Relaxed surfaces of Ge3N4 (P63/m)

Miller indices refer to the conventional cell with roughly a = 8.0 Å, c = 3.1 Å. A slab's termination, or an adsorbate's site, needn't be the most stable one. Unless it was free, the lattice is the bulk crystal's, which may come from another functional.

A (11-20) slab (18 Ge and 24 N atoms), relaxed in r2SCAN:
42
Lattice="3.0785 0 0 0 13.917 0 0 0 25.9524" pbc="T T F"
N 2.309 12.276 7.051
N 0.77 1.084 7.443
Ge 2.309 0.012 7.476
N 0.77 9.752 8.105
Ge 2.309 10.86 8.153
N 0.77 4.496 8.408
Ge 0.77 2.583 8.637
N 2.309 7.179 9.127
Ge 2.309 5.29 9.166
Ge 0.77 8.267 9.299
N 2.309 2.208 9.573
N 2.309 11.587 9.912
Ge 0.77 11.065 10.775
N 0.77 9.201 10.902
N 2.309 4.735 10.951
Ge 2.309 2.937 11.294
N 0.77 2.375 12.115
Ge 2.309 5.795 12.432
N 0.77 6.766 12.524
N 0.77 11.761 12.473
Ge 0.77 8.599 12.618
Ge 2.309 12.277 13.335
N 2.309 0.192 13.428
Ge 0.77 1.164 13.521
N 2.309 9.114 13.48
N 2.309 4.584 13.837
Ge 0.77 4.022 14.658
N 0.77 2.223 15.002
N 2.309 11.675 15.051
Ge 2.309 9.811 15.177
N 0.77 9.288 16.041
N 0.77 4.751 16.38
Ge 2.309 12.608 16.654
Ge 0.77 1.668 16.786
N 0.77 13.696 16.825
Ge 2.309 4.376 17.315
N 2.309 2.462 17.544
Ge 0.77 10.016 17.799
N 2.309 11.124 17.847
N 2.309 5.875 18.509
Ge 0.77 6.946 18.476
N 0.77 8.6 18.901

A (12-30) slab (24 Ge and 32 N atoms), relaxed in r2SCAN with the first 26 atoms held:
56
Lattice="3.0785 0 0 0 21.2585 0 0 0 23.5435" pbc="T T F"
N 0.77 13.392 9.639
N 2.309 20.311 9.81
Ge 0.77 16.844 10.129
Ge 2.309 4.342 10.171
N 2.309 15.858 10.286
Ge 2.309 14.02 10.415
Ge 0.77 10.275 10.499
N 0.77 8.438 10.628
Ge 0.77 19.953 10.742
Ge 2.309 7.452 10.784
N 0.77 3.985 11.103
N 2.309 10.904 11.274
N 0.77 18.222 11.333
N 2.309 13.666 12.21
N 0.77 20.984 12.269
N 2.309 6.644 12.44
Ge 0.77 3.178 12.759
Ge 2.309 11.935 12.801
N 2.309 2.192 12.916
Ge 2.309 0.354 13.045
Ge 0.77 17.868 13.129
N 0.77 16.03 13.258
Ge 0.77 6.287 13.372
Ge 2.309 15.044 13.414
N 0.77 11.577 13.733
N 2.309 18.496 13.904
N 0.77 1.652 6.84
N 2.309 20.145 6.876
Ge 2.309 0.578 7.051
N 0.77 5.22 7.099
N 2.309 12.577 7.086
N 2.309 7.986 7.476
Ge 0.77 3.343 7.664
Ge 2.309 6.091 7.713
Ge 0.77 12.51 7.948
Ge 0.77 8.919 7.962
Ge 2.309 19.046 8.315
N 0.77 18.004 8.562
N 2.309 3.275 8.669
N 0.77 10.505 8.683
N 2.309 6.063 9.57
N 0.77 4.566 13.974
N 2.309 0.125 14.86
N 0.77 7.354 14.875
N 2.309 13.884 14.981
Ge 0.77 12.842 15.228
Ge 2.309 1.71 15.582
Ge 2.309 19.378 15.595
Ge 0.77 4.538 15.83
Ge 2.309 7.286 15.879
N 0.77 2.643 16.068
N 2.309 5.409 16.444
Ge 0.77 10.051 16.492
N 0.77 19.311 16.458
N 2.309 8.977 16.703
N 0.77 11.743 16.668

A (10-10) slab (12 Ge and 16 N atoms), relaxed in r2SCAN:
28
Lattice="3.0785 0 0 0 8.035 0 0 0 26.5122" pbc="T T F"
N 2.309 0.544 7.344
N 2.309 5.571 7.313
Ge 0.77 4.831 7.894
N 0.77 3.072 8.12
Ge 2.309 2.02 8.297
Ge 2.309 7.175 8.359
N 0.77 6.506 9.366
N 2.309 1.522 10.103
Ge 0.77 1.485 11.077
Ge 0.77 6.338 11.251
N 2.309 5.435 11.717
N 0.77 7.973 12.065
N 0.77 2.944 12.191
Ge 2.309 3.833 12.63
Ge 0.77 0.185 13.882
N 2.309 1.073 14.321
N 2.309 4.079 14.447
N 0.77 6.617 14.795
Ge 2.309 5.715 15.261
Ge 2.309 2.532 15.435
N 0.77 2.495 16.409
N 2.309 5.546 17.147
Ge 0.77 1.998 18.216
Ge 0.77 4.877 18.154
N 2.309 0.946 18.392
Ge 2.309 7.222 18.618
N 0.77 3.473 19.168
N 0.77 6.481 19.199

A (11-20) slab (30 Ge and 40 N atoms), relaxed in r2SCAN with the first 28 atoms held:
70
Lattice="3.0785 0 0 0 13.917 0 0 0 33.9874" pbc="T T F"
Ge 2.309 12.284 13.289
N 2.309 0.196 13.51
Ge 0.77 1.194 13.542
N 2.309 9.062 13.544
N 2.309 4.659 13.884
Ge 0.77 4.132 14.732
N 0.77 2.319 14.985
N 2.309 11.597 14.985
Ge 2.309 9.785 15.238
N 0.77 9.258 16.086
N 0.77 4.855 16.426
Ge 2.309 12.723 16.428
N 0.77 13.721 16.46
Ge 0.77 1.633 16.681
Ge 2.309 5.326 17.306
N 2.309 7.155 17.527
N 2.309 2.103 17.561
Ge 0.77 8.153 17.56
N 2.309 11.617 17.901
Ge 0.77 11.09 18.749
N 2.309 4.639 19.002
N 0.77 9.278 19.002
Ge 2.309 2.827 19.256
N 0.77 2.3 20.103
Ge 2.309 5.764 20.445
N 0.77 11.814 20.444
N 0.77 6.762 20.478
Ge 0.77 8.591 20.698
N 2.309 12.254 7.031
N 0.77 1.062 7.439
Ge 2.309 13.907 7.466
N 0.77 9.731 8.114
Ge 2.309 10.839 8.137
N 0.77 4.487 8.413
Ge 0.77 2.569 8.631
N 2.309 7.169 9.148
Ge 2.309 5.277 9.177
Ge 0.77 8.254 9.324
N 2.309 2.196 9.565
N 2.309 11.581 9.887
Ge 0.77 11.06 10.747
N 0.77 9.205 10.924
N 2.309 4.719 10.96
Ge 2.309 2.921 11.288
N 0.77 2.345 12.097
Ge 2.309 5.796 12.43
N 0.77 11.799 12.424
N 0.77 6.77 12.478
Ge 0.77 8.593 12.645
Ge 2.309 12.283 21.343
N 2.309 0.189 21.509
Ge 0.77 1.162 21.558
N 2.309 9.076 21.563
N 2.309 4.613 21.891
Ge 0.77 4.037 22.699
N 0.77 2.24 23.028
N 2.309 11.67 23.063
Ge 2.309 9.816 23.241
N 0.77 9.294 24.101
N 0.77 4.763 24.422
Ge 2.309 12.621 24.663
Ge 0.77 1.681 24.811
N 0.77 13.707 24.839
Ge 2.309 4.389 25.357
N 2.309 2.472 25.574
Ge 0.77 10.036 25.85
N 2.309 11.145 25.873
N 2.309 5.896 26.548
Ge 0.77 6.969 26.522
N 0.77 8.622 26.956
